Relaxed crystal structures

CaLaIr4Ga4 (P4/mmm), relaxed in r2SCAN:
{"group": "P4/mmm", "cell": {"a": 4.294, "c": 10.032}, "sites": [["Ca", "1a", 0, 0, 0], ["La", "1d", 0.5, 0.5, 0.5], ["Ir", "4i", 0, 0.5, 0.2488], ["Ga", "2g", 0, 0, 0.369], ["Ga", "2h", 0.5, 0.5, 0.1278]]}

TbIrGa3 (Pm-3m), relaxed in r2SCAN:
{"group": "Pm-3m", "cell": {"a": 6.389}, "sites": [["Tb", "3c", 0, 0.5, 0.5], ["Ir", "3d", 0.5, 0, 0], ["Ga", "1b", 0.5, 0.5, 0.5], ["Ga", "8g", 0.2106, 0.2106, 0.2106]]}

La2Ir2Ga (C2/c), relaxed in r2SCAN:
{"group": "C2/c", "cell": {"a": 10.14, "b": 5.698, "c": 7.921, "beta": 103.93}, "sites": [["La", "8f", 0.146, 0.152, 0.1472], ["Ir", "8f", 0.1331, 0.3624, 0.5064], ["Ga", "4e", 0, 0.6277, 0.25]]}

TbIrGa3 (Pnma), relaxed in r2SCAN:
{"group": "Pnma", "cell": {"a": 8.312, "b": 4.226, "c": 10.603}, "sites": [["Tb", "4c", 0.291, 0.25, 0.0244], ["Ir", "4c", 0.8966, 0.25, 0.1501], ["Ga", "4c", 0.9428, 0.25, 0.9114], ["Ga", "4c", 0.1515, 0.25, 0.7164], ["Ga", "4c", 0.607, 0.25, 0.1897]]}

CaIrGa3 (Pm-3m), relaxed in r2SCAN:
{"group": "Pm-3m", "cell": {"a": 6.396}, "sites": [["Ca", "3c", 0, 0.5, 0.5], ["Ir", "3d", 0.5, 0, 0], ["Ga", "1b", 0.5, 0.5, 0.5], ["Ga", "8g", 0.2119, 0.2119, 0.2119]]}
